Relaxed structures from a DFT study of Ir on Ru's site at the basal ⟨a⟩ edge dislocation in Ru (P63/mmc)

They can include metastable forms and reference structures, such as a clean host or a free molecule. Learned potentials proposed many of the starting structures, and made any amorphous part.

The defect in the dipole's cell (IrRu743), relaxed in PBEsol with the first 498 atoms held:
744
Lattice="41.8698 0 0 0.0729 25.5336 2.3305 0 0 9.3219" pbc="T T T"
Ru 9.901 5.577 0.554
Ru 4.471 1.298 0.74
Ru 15.733 1.311 0.733
Ru 7.262 1.406 0.698
Ru 10.095 1.443 0.69
Ru 12.938 1.419 0.696
Ru 4.173 5.471 0.749
Ru 16.022 5.474 0.738
Ru 7.103 5.578 0.681
Ru 13.245 5.621 0.669
Ru 24.102 0.865 0.804
Ru 21.319 1.009 0.784
Ru 1.676 1.15 0.764
Ru 18.534 1.159 0.763
Ru 29.698 4.915 0.788
Ru 32.416 4.92 0.789
Ru 26.981 4.971 0.786
Ru 24.264 5.072 0.781
Ru 37.849 5.077 0.781
Ru 21.541 5.201 0.775
Ru 40.57 5.202 0.775
Ru 1.43 5.335 0.768
Ru 18.815 5.339 0.767
Ru 8.628 3.496 1.405
Ru 11.547 3.532 1.365
Ru 0.19 3.17 1.537
Ru 20.036 3.173 1.536
Ru 2.963 3.311 1.514
Ru 17.249 3.324 1.504
Ru 5.788 3.47 1.456
Ru 14.428 3.473 1.461
Ru 31.063 7.032 1.546
Ru 25.691 7.139 1.548
Ru 28.376 7.061 1.546
Ru 33.751 7.065 1.547
Ru 36.436 7.144 1.549
Ru 25.809 11.398 1.529
Ru 23.187 11.537 1.545
Ru 23.345 15.846 1.531
Ru 25.554 2.906 1.566
Ru 22.799 3.031 1.552
Ru 23.013 7.254 1.551
Ru 39.115 7.257 1.551
Ru 20.35 7.39 1.56
Ru 41.782 7.389 1.557
Ru 2.553 7.53 1.575
Ru 17.712 7.539 1.58
Ru 5.15 7.698 1.622
Ru 15.136 7.723 1.636
Ru 20.576 11.691 1.563
Ru 41.578 11.687 1.561
Ru 2.316 11.837 1.58
Ru 17.971 11.848 1.583
Ru 4.92 11.984 1.602
Ru 15.368 11.998 1.605
Ru 7.533 12.089 1.621
Ru 10.146 12.115 1.636
Ru 12.755 12.094 1.623
Ru 20.738 16.004 1.55
Ru 18.112 16.15 1.561
Ru 4.835 16.262 1.568
Ru 7.493 16.35 1.574
Ru 15.468 16.273 1.569
Ru 10.153 16.38 1.577
Ru 12.812 16.356 1.575
Ru 7.663 7.888 1.708
Ru 12.62 7.874 1.74
Ru 10.159 7.818 1.769
Ru 11.422 5.6 2.842
Ru 8.68 5.588 2.918
Ru 8.665 1.425 3.028
Ru 11.523 1.447 3.008
Ru 14.332 1.374 3.049
Ru 5.598 5.536 3.048
Ru 25.491 0.802 3.143
Ru 22.711 0.936 3.125
Ru 19.927 1.083 3.104
Ru 3.072 1.224 3.084
Ru 17.135 1.235 3.081
Ru 5.876 1.366 3.051
Ru 28.34 4.937 3.118
Ru 31.057 4.91 3.119
Ru 25.622 5.018 3.114
Ru 36.492 5.023 3.114
Ru 22.904 5.135 3.109
Ru 39.209 5.138 3.109
Ru 0.062 5.268 3.103
Ru 20.179 5.269 3.102
Ru 2.804 5.402 3.094
Ru 17.424 5.408 3.087
Ru 14.637 5.551 3.055
Ru 28.409 9.181 3.082
Ru 31.069 9.156 3.08
Ru 33.728 9.185 3.083
Ru 25.753 9.265 3.088
Ru 36.386 9.271 3.089
Ru 23.11 9.389 3.096
Ru 39.031 9.393 3.096
Ru 20.483 9.535 3.108
Ru 41.662 9.532 3.106
Ru 2.405 9.682 3.123
Ru 17.877 9.694 3.126
Ru 23.251 13.691 3.074
Ru 20.646 13.848 3.094
Ru 2.259 13.991 3.11
Ru 18.035 14.002 3.112
Ru 4.883 14.128 3.126
Ru 15.413 14.139 3.127
Ru 7.516 14.218 3.138
Ru 12.781 14.225 3.141
Ru 10.149 14.255 3.145
Ru 23.505 17.998 3.076
Ru 20.871 18.149 3.099
Ru 18.208 18.285 3.106
Ru 4.784 18.389 3.108
Ru 15.529 18.399 3.109
Ru 7.47 18.469 3.11
Ru 10.157 18.503 3.111
Ru 12.845 18.476 3.11
Ru 21.185 22.365 3.122
Ru 18.419 22.509 3.104
Ru 4.67 22.621 3.091
Ru 15.664 22.633 3.09
Ru 7.418 22.709 3.08
Ru 10.166 22.745 3.076
Ru 12.916 22.717 3.08
Ru 4.992 9.849 3.151
Ru 15.295 9.866 3.158
Ru 7.577 9.971 3.202
Ru 10.145 9.992 3.228
Ru 12.716 9.982 3.209
Ru 10.095 3.496 3.707
Ru 12.965 3.523 3.729
Ru 4.374 3.387 3.818
Ru 15.847 3.402 3.819
Ru 7.219 3.535 3.766
Ru 6.004 24.78 3.836
Ru 14.339 24.794 3.835
Ru 8.776 24.852 3.818
Ru 11.563 24.857 3.816
Ru 26.929 2.857 3.902
Ru 24.178 2.965 3.89
Ru 21.42 3.101 3.875
Ru 40.679 3.101 3.876
Ru 1.574 3.241 3.858
Ru 18.645 3.248 3.851
Ru 29.719 7.038 3.877
Ru 32.407 7.041 3.877
Ru 27.032 7.095 3.877
Ru 35.094 7.098 3.878
Ru 24.351 7.192 3.88
Ru 37.776 7.198 3.88
Ru 21.679 7.32 3.885
Ru 40.451 7.322 3.884
Ru 1.236 7.458 3.894
Ru 19.028 7.463 3.896
Ru 3.858 7.61 3.922
Ru 16.419 7.627 3.931
Ru 27.124 11.348 3.852
Ru 24.496 11.463 3.868
Ru 21.881 11.614 3.884
Ru 1.012 11.762 3.901
Ru 19.273 11.769 3.903
Ru 3.618 11.914 3.922
Ru 16.671 11.926 3.925
Ru 6.225 12.043 3.942
Ru 14.065 12.057 3.946
Ru 22.046 15.927 3.871
Ru 19.427 16.079 3.886
Ru 3.511 16.205 3.895
Ru 16.792 16.215 3.895
Ru 6.163 16.311 3.901
Ru 14.141 16.321 3.902
Ru 8.823 16.374 3.906
Ru 11.482 16.376 3.906
Ru 22.414 20.2 3.89
Ru 19.677 20.339 3.882
Ru 3.369 20.455 3.876
Ru 16.955 20.466 3.876
Ru 6.086 20.557 3.871
Ru 8.803 20.618 3.868
Ru 11.521 20.618 3.868
Ru 14.239 20.567 3.871
Ru 22.684 24.381 3.895
Ru 19.899 24.53 3.872
Ru 3.228 24.663 3.855
Ru 17.116 24.674 3.852
Ru 6.408 7.809 3.983
Ru 13.884 7.835 4.021
Ru 8.841 12.116 3.961
Ru 11.449 12.112 3.962
Ru 8.9 7.882 4.086
Ru 11.399 7.853 4.086
Ru 10.269 5.571 5.209
Ru 13.051 5.58 5.301
Ru 21.319 1.009 5.445
Ru 1.677 1.151 5.426
Ru 18.533 1.158 5.423
Ru 4.471 1.296 5.399
Ru 15.732 1.314 5.398
Ru 7.263 1.408 5.362
Ru 10.099 1.441 5.35
Ru 12.938 1.415 5.354
Ru 29.699 4.918 5.45
Ru 32.417 4.917 5.449
Ru 26.981 4.971 5.446
Ru 24.264 5.072 5.442
Ru 37.85 5.078 5.442
Ru 21.542 5.2 5.436
Ru 40.57 5.203 5.437
Ru 1.424 5.335 5.429
Ru 18.805 5.34 5.428
Ru 4.2 5.466 5.408
Ru 16.055 5.485 5.403
Ru 6.974 5.611 5.356
Ru 27.08 9.217 5.416
Ru 29.738 9.161 5.411
Ru 32.398 9.161 5.412
Ru 35.058 9.222 5.416
Ru 24.429 9.324 5.422
Ru 37.711 9.328 5.423
Ru 21.794 9.461 5.431
Ru 40.349 9.462 5.431
Ru 1.101 9.605 5.444
Ru 19.177 9.613 5.447
Ru 24.552 13.614 5.393
Ru 21.949 13.77 5.415
Ru 19.341 13.926 5.434
Ru 3.57 14.062 5.449
Ru 22.193 18.076 5.422
Ru 19.542 18.219 5.433
Ru 3.444 18.335 5.437
Ru 16.87 18.346 5.438
Ru 6.126 18.435 5.439
Ru 14.188 18.442 5.44
Ru 8.813 18.493 5.441
Ru 11.502 18.498 5.441
Ru 19.799 22.439 5.442
Ru 3.295 22.563 5.428
Ru 17.041 22.574 5.428
Ru 6.044 22.671 5.416
Ru 8.793 22.734 5.408
Ru 11.54 22.739 5.406
Ru 14.29 22.681 5.415
Ru 24.102 0.865 5.465
Ru 3.703 9.761 5.466
Ru 16.585 9.782 5.469
Ru 6.28 9.925 5.505
Ru 14.003 9.938 5.516
Ru 16.725 14.076 5.45
Ru 6.198 14.183 5.463
Ru 8.833 14.246 5.474
Ru 14.098 14.19 5.466
Ru 11.465 14.251 5.474
Ru 22.573 22.291 5.466
Ru 8.864 9.995 5.552
Ru 11.425 9.997 5.553
Ru 8.654 3.524 6.037
Ru 5.778 3.46 6.131
Ru 11.563 3.492 6.06
Ru 14.411 3.491 6.104
Ru 10.173 24.868 6.145
Ru 25.555 2.905 6.227
Ru 22.8 3.03 6.213
Ru 0.189 3.17 6.199
Ru 20.034 3.174 6.195
Ru 2.968 3.313 6.171
Ru 17.253 3.323 6.17
Ru 31.063 7.032 6.207
Ru 25.691 7.139 6.209
Ru 28.375 7.061 6.207
Ru 33.75 7.065 6.208
Ru 36.436 7.144 6.209
Ru 23.013 7.254 6.212
Ru 39.115 7.258 6.212
Ru 20.35 7.39 6.219
Ru 41.782 7.389 6.219
Ru 2.556 7.528 6.234
Ru 17.717 7.541 6.242
Ru 25.809 11.4 6.19
Ru 23.187 11.538 6.206
Ru 20.576 11.691 6.224
Ru 41.578 11.687 6.222
Ru 2.316 11.837 6.241
Ru 17.971 11.849 6.244
Ru 23.345 15.846 6.192
Ru 20.739 16.005 6.21
Ru 18.112 16.15 6.222
Ru 4.835 16.262 6.229
Ru 7.493 16.349 6.235
Ru 15.468 16.273 6.23
Ru 10.152 16.38 6.238
Ru 12.812 16.356 6.235
Ru 21.04 20.27 6.215
Ru 18.316 20.404 6.209
Ru 4.727 20.509 6.204
Ru 15.597 20.52 6.204
Ru 7.445 20.594 6.2
Ru 10.162 20.626 6.198
Ru 12.879 20.6 6.2
Ru 24.083 24.305 6.236
Ru 21.291 24.456 6.213
Ru 18.507 24.604 6.193
Ru 4.617 24.726 6.174
Ru 15.727 24.736 6.174
Ru 7.388 24.823 6.159
Ru 12.949 24.831 6.153
Ru 5.148 7.696 6.282
Ru 15.139 7.734 6.302
Ru 4.92 11.984 6.263
Ru 15.369 11.998 6.266
Ru 7.533 12.088 6.28
Ru 10.145 12.115 6.297
Ru 12.755 12.094 6.286
Ru 10.139 7.82 6.431
Ru 7.669 7.877 6.381
Ru 12.633 7.89 6.387
Ru 8.727 5.606 7.514
Ru 11.46 5.591 7.553
Ru 3.073 1.223 7.745
Ru 17.135 1.237 7.741
Ru 5.872 1.363 7.715
Ru 8.673 1.441 7.674
Ru 11.529 1.432 7.689
Ru 14.325 1.382 7.705
Ru 5.578 5.539 7.727
Ru 14.614 5.551 7.693
Ru 28.409 9.181 7.743
Ru 31.068 9.156 7.74
Ru 33.728 9.184 7.744
Ru 25.753 9.266 7.749
Ru 23.251 13.691 7.735
Ru 23.509 18.001 7.739
Ru 7.418 22.709 7.742
Ru 10.167 22.744 7.737
Ru 12.915 22.716 7.74
Ru 25.493 0.8 7.807
Ru 22.712 0.935 7.785
Ru 19.926 1.083 7.765
Ru 28.34 4.937 7.779
Ru 31.057 4.91 7.78
Ru 25.622 5.018 7.775
Ru 36.492 5.023 7.775
Ru 22.904 5.135 7.77
Ru 39.209 5.138 7.77
Ru 0.06 5.268 7.764
Ru 20.178 5.269 7.763
Ru 2.807 5.401 7.752
Ru 17.427 5.41 7.752
Ru 36.386 9.271 7.75
Ru 23.109 9.389 7.757
Ru 39.031 9.393 7.757
Ru 20.483 9.535 7.768
Ru 41.662 9.532 7.768
Ru 2.405 9.682 7.783
Ru 17.878 9.694 7.788
Ru 4.992 9.846 7.812
Ru 15.296 9.871 7.82
Ru 20.646 13.849 7.755
Ru 2.259 13.991 7.771
Ru 18.035 14.002 7.772
Ru 4.883 14.127 7.786
Ru 15.413 14.14 7.789
Ru 7.516 14.219 7.8
Ru 12.781 14.225 7.801
Ru 10.149 14.255 7.806
Ru 20.871 18.149 7.758
Ru 18.207 18.285 7.767
Ru 4.785 18.389 7.769
Ru 15.53 18.399 7.77
Ru 7.469 18.47 7.771
Ru 10.158 18.503 7.772
Ru 12.845 18.476 7.771
Ru 21.182 22.366 7.782
Ru 18.419 22.508 7.765
Ru 4.671 22.622 7.751
Ru 15.664 22.633 7.752
Ru 7.572 9.978 7.861
Ru 10.147 9.992 7.889
Ru 12.711 9.979 7.872
Ru 7.233 3.523 8.403
Ru 10.09 3.501 8.373
Ru 12.978 3.547 8.415
Ru 21.419 3.101 8.536
Ru 40.678 3.101 8.538
Ru 1.576 3.241 8.517
Ru 18.647 3.249 8.515
Ru 4.365 3.387 8.488
Ru 15.836 3.402 8.469
Ru 29.719 7.039 8.538
Ru 32.407 7.04 8.538
Ru 27.032 7.094 8.539
Ru 35.094 7.1 8.539
Ru 24.351 7.193 8.541
Ru 37.776 7.197 8.541
Ru 21.679 7.32 8.545
Ru 40.451 7.322 8.545
Ru 27.124 11.346 8.514
Ru 24.496 11.464 8.529
Ru 21.881 11.613 8.545
Ru 22.045 15.927 8.533
Ru 19.428 16.078 8.547
Ru 19.678 20.338 8.543
Ru 3.37 20.455 8.537
Ru 16.956 20.466 8.537
Ru 6.086 20.557 8.532
Ru 8.803 20.615 8.529
Ru 11.521 20.622 8.529
Ru 14.238 20.566 8.532
Ru 19.899 24.531 8.533
Ru 3.229 24.663 8.515
Ru 17.116 24.675 8.513
Ru 6.003 24.781 8.498
Ru 8.778 24.85 8.479
Ru 14.338 24.793 8.495
Ru 11.565 24.858 8.479
Ru 26.929 2.857 8.563
Ru 24.178 2.964 8.551
Ru 1.237 7.458 8.554
Ru 19.03 7.463 8.559
Ru 3.858 7.607 8.583
Ru 16.42 7.631 8.595
Ru 1.012 11.762 8.562
Ru 19.273 11.769 8.564
Ru 3.618 11.912 8.583
Ru 16.671 11.928 8.587
Ru 6.224 12.047 8.604
Ru 8.841 12.112 8.62
Ru 11.449 12.118 8.625
Ru 14.064 12.053 8.607
Ru 3.511 16.204 8.556
Ru 16.792 16.216 8.557
Ru 6.163 16.312 8.562
Ru 14.141 16.32 8.564
Ru 8.823 16.373 8.567
Ru 11.483 16.377 8.567
Ru 22.405 20.2 8.551
Ru 22.684 24.38 8.554
Ru 6.411 7.811 8.66
Ru 13.888 7.837 8.66
Ru 8.905 7.877 8.739
Ru 11.405 7.865 8.753
Ru 27.08 9.218 10.076
Ru 29.738 9.159 10.072
Ru 32.398 9.162 10.073
Ru 35.058 9.221 10.077
Ru 24.429 9.323 10.083
Ru 37.71 9.328 10.084
Ru 21.794 9.461 10.093
Ru 40.349 9.461 10.092
Ru 1.102 9.605 10.105
Ru 19.177 9.613 10.107
Ru 3.701 9.763 10.126
Ru 16.581 9.779 10.133
Ru 24.551 13.611 10.053
Ru 21.949 13.771 10.076
Ru 19.341 13.926 10.095
Ru 3.57 14.063 10.11
Ru 16.725 14.075 10.112
Ru 6.198 14.181 10.124
Ru 8.833 14.248 10.134
Ru 11.465 14.249 10.136
Ru 14.098 14.192 10.126
Ru 22.192 18.076 10.081
Ru 19.542 18.219 10.095
Ru 3.444 18.335 10.098
Ru 16.87 18.346 10.099
Ru 6.126 18.434 10.101
Ru 14.188 18.444 10.101
Ru 8.813 18.495 10.102
Ru 11.502 18.497 10.102
Ru 22.571 22.291 10.124
Ru 19.8 22.439 10.104
Ru 3.295 22.563 10.089
Ru 17.041 22.575 10.089
Ru 6.044 22.671 10.077
Ru 8.793 22.735 10.068
Ru 11.541 22.739 10.069
Ru 14.289 22.68 10.076
Ru 6.283 9.923 10.167
Ru 14.004 9.938 10.177
Ru 8.863 10.001 10.21
Ru 11.424 9.991 10.218
Ru 4.617 24.724 10.837
Ru 15.725 24.739 10.833
Ru 7.392 24.823 10.816
Ru 12.953 24.833 10.817
Ru 10.167 24.869 10.807
Ru 21.041 20.27 10.877
Ru 18.316 20.404 10.87
Ru 4.728 20.509 10.865
Ru 15.597 20.52 10.865
Ru 7.445 20.593 10.861
Ru 10.162 20.626 10.859
Ru 12.88 20.6 10.861
Ru 24.082 24.303 10.898
Ru 21.292 24.456 10.874
Ru 18.506 24.604 10.854
Ru 26.879 0.746 0.822
Ru 29.653 0.68 0.84
Ru 32.44 0.686 0.839
Ru 35.215 0.753 0.82
Ru 37.989 0.869 0.804
Ru 40.768 1.008 0.785
Ru 35.134 4.977 0.785
Ru 31.075 15.544 1.427
Ru 28.512 15.559 1.445
Ru 28.44 11.313 1.516
Ru 31.072 11.28 1.511
Ru 33.705 11.315 1.517
Ru 36.338 11.404 1.531
Ru 38.963 11.541 1.545
Ru 33.65 15.555 1.452
Ru 25.926 15.668 1.498
Ru 36.231 15.684 1.503
Ru 38.818 15.849 1.533
Ru 41.43 15.999 1.55
Ru 28.303 2.821 1.577
Ru 31.051 2.792 1.58
Ru 33.801 2.826 1.576
Ru 36.548 2.912 1.567
Ru 39.3 3.033 1.553
Ru 2.19 16.139 1.561
Ru 28.589 17.647 2.93
Ru 33.555 17.646 2.93
Ru 31.085 17.721 2.884
Ru 28.466 13.443 3.032
Ru 31.077 13.42 3.02
Ru 33.688 13.444 3.036
Ru 26.083 17.805 3.018
Ru 36.074 17.831 3.033
Ru 36.601 0.807 3.145
Ru 39.378 0.937 3.124
Ru 0.287 1.078 3.105
Ru 33.775 4.941 3.117
Ru 25.853 13.54 3.052
Ru 36.302 13.547 3.053
Ru 38.906 13.693 3.076
Ru 41.514 13.844 3.095
Ru 38.667 18 3.082
Ru 41.308 18.143 3.099
Ru 2.106 18.274 3.106
Ru 23.965 22.216 3.148
Ru 38.249 22.219 3.148
Ru 41.029 22.361 3.121
Ru 1.918 22.498 3.104
Ru 28.269 0.707 3.165
Ru 31.044 0.67 3.173
Ru 33.83 0.712 3.16
Ru 26.806 22.047 3.215
Ru 35.447 22.082 3.184
Ru 29.653 22.047 3.258
Ru 32.557 22.015 3.283
Ru 29.757 11.286 3.843
Ru 32.388 11.289 3.843
Ru 29.797 15.538 3.764
Ru 32.357 15.54 3.763
Ru 27.219 15.6 3.802
Ru 34.942 15.604 3.81
Ru 24.637 15.757 3.849
Ru 29.678 2.798 3.911
Ru 32.426 2.801 3.91
Ru 35.174 2.864 3.902
Ru 37.924 2.969 3.89
Ru 35.023 11.35 3.854
Ru 37.652 11.469 3.868
Ru 40.271 11.613 3.883
Ru 37.52 15.769 3.85
Ru 40.12 15.925 3.873
Ru 0.873 16.07 3.886
Ru 25.162 20.054 3.915
Ru 37.025 20.064 3.911
Ru 39.788 20.197 3.889
Ru 0.651 20.329 3.882
Ru 25.485 24.224 3.92
Ru 36.748 24.237 3.92
Ru 39.541 24.381 3.893
Ru 0.451 24.524 3.874
Ir 34.225 19.93 3.969
Ru 28.172 19.958 4.018
Ru 28.279 24.124 3.964
Ru 31.117 24.096 3.969
Ru 33.953 24.128 3.956
Ru 30.934 19.965 4.111
Ru 29.825 17.682 5.23
Ru 32.325 17.653 5.231
Ru 27.339 17.702 5.298
Ru 34.82 17.715 5.331
Ru 40.767 1.008 5.445
Ru 35.133 4.977 5.447
Ru 29.772 13.424 5.355
Ru 32.38 13.419 5.356
Ru 27.157 13.481 5.372
Ru 34.997 13.489 5.375
Ru 37.604 13.617 5.394
Ru 40.21 13.769 5.416
Ru 0.951 13.918 5.433
Ru 24.804 17.913 5.388
Ru 37.367 17.919 5.395
Ru 39.986 18.073 5.423
Ru 0.77 18.21 5.434
Ru 0.54 22.431 5.442
Ru 26.879 0.745 5.483
Ru 29.655 0.681 5.502
Ru 32.442 0.683 5.5
Ru 35.214 0.754 5.482
Ru 37.99 0.869 5.464
Ru 25.371 22.136 5.499
Ru 36.845 22.146 5.503
Ru 39.643 22.291 5.461
Ru 28.25 22.017 5.589
Ru 31.115 22.043 5.611
Ru 33.996 22.008 5.56
Ru 31.078 15.546 6.088
Ru 28.506 15.555 6.109
Ru 33.646 15.563 6.114
Ru 28.302 2.821 6.237
Ru 31.053 2.792 6.242
Ru 33.8 2.826 6.239
Ru 36.549 2.912 6.227
Ru 39.3 3.033 6.214
Ru 28.44 11.312 6.177
Ru 31.072 11.281 6.172
Ru 33.706 11.316 6.179
Ru 36.338 11.404 6.191
Ru 38.963 11.541 6.206
Ru 25.927 15.673 6.16
Ru 36.232 15.681 6.165
Ru 38.818 15.849 6.194
Ru 41.43 15.999 6.211
Ru 2.19 16.139 6.222
Ru 23.795 20.13 6.231
Ru 38.414 20.129 6.225
Ru 41.157 20.263 6.215
Ru 2.01 20.393 6.209
Ru 38.146 24.308 6.235
Ru 40.931 24.453 6.214
Ru 1.84 24.594 6.195
Ru 26.584 19.988 6.262
Ru 35.621 19.995 6.279
Ru 29.693 24.092 6.311
Ru 32.55 24.112 6.291
Ru 26.885 24.164 6.269
Ru 35.341 24.168 6.27
Ru 32.52 19.949 6.403
Ru 29.776 19.938 6.475
Ru 31.065 17.721 7.546
Ru 33.562 17.648 7.605
Ru 28.603 17.664 7.578
Ru 28.466 13.443 7.694
Ru 31.075 13.42 7.681
Ru 33.688 13.446 7.695
Ru 25.853 13.541 7.713
Ru 36.302 13.547 7.714
Ru 38.906 13.694 7.736
Ru 26.086 17.816 7.683
Ru 36.075 17.827 7.692
Ru 38.668 18.001 7.742
Ru 28.264 0.706 7.823
Ru 31.051 0.668 7.833
Ru 33.825 0.712 7.824
Ru 36.601 0.809 7.803
Ru 39.378 0.938 7.785
Ru 0.286 1.079 7.766
Ru 33.774 4.941 7.779
Ru 41.514 13.844 7.756
Ru 41.309 18.143 7.76
Ru 2.105 18.275 7.767
Ru 23.969 22.215 7.814
Ru 38.253 22.22 7.805
Ru 41.027 22.361 7.782
Ru 1.918 22.498 7.766
Ru 32.586 22.042 7.914
Ru 26.79 22.065 7.857
Ru 35.427 22.063 7.865
Ru 29.67 22.007 7.954
Ru 29.798 15.545 8.42
Ru 32.359 15.535 8.427
Ru 29.757 11.287 8.503
Ru 32.388 11.287 8.504
Ru 35.023 11.352 8.514
Ru 37.652 11.469 8.529
Ru 40.271 11.614 8.544
Ru 27.218 15.6 8.463
Ru 34.939 15.609 8.47
Ru 24.641 15.76 8.508
Ru 37.522 15.767 8.513
Ru 40.12 15.925 8.534
Ru 0.873 16.07 8.547
Ru 0.648 20.329 8.543
Ru 0.45 24.524 8.534
Ru 29.678 2.798 8.57
Ru 32.425 2.801 8.572
Ru 35.175 2.864 8.563
Ru 37.923 2.969 8.551
Ru 27.975 19.918 8.649
Ru 34.106 19.957 8.644
Ru 25.197 20.064 8.579
Ru 37.038 20.061 8.572
Ru 39.789 20.196 8.55
Ru 28.279 24.12 8.622
Ru 31.122 24.094 8.629
Ru 33.955 24.128 8.623
Ru 25.484 24.228 8.585
Ru 36.746 24.234 8.579
Ru 39.541 24.382 8.555
Ru 31.315 19.96 8.766
Ru 29.821 17.67 9.885
Ru 32.321 17.661 9.897
Ru 29.773 13.418 10.014
Ru 32.38 13.423 10.018
Ru 27.158 13.485 10.033
Ru 34.998 13.485 10.034
Ru 27.336 17.702 9.98
Ru 34.814 17.719 9.975
Ru 24.803 17.909 10.045
Ru 37.604 13.618 10.056
Ru 40.21 13.769 10.077
Ru 0.951 13.918 10.094
Ru 37.365 17.922 10.054
Ru 39.985 18.074 10.085
Ru 0.77 18.21 10.095
Ru 39.642 22.29 10.124
Ru 0.54 22.431 10.103
Ru 28.236 21.992 10.225
Ru 33.981 22.015 10.237
Ru 25.382 22.137 10.172
Ru 36.853 22.145 10.153
Ru 31.123 22.036 10.268
Ru 26.604 19.987 10.947
Ru 35.644 19.993 10.91
Ru 23.792 20.129 10.888
Ru 38.413 20.13 10.889
Ru 41.158 20.263 10.876
Ru 2.01 20.393 10.87
Ru 26.892 24.157 10.935
Ru 35.348 24.17 10.926
Ru 38.145 24.31 10.896
Ru 40.932 24.452 10.875
Ru 1.84 24.594 10.855
Ru 29.687 24.106 10.951
Ru 32.54 24.094 10.968
Ru 29.743 19.946 11.085
Ru 32.468 19.928 11.129
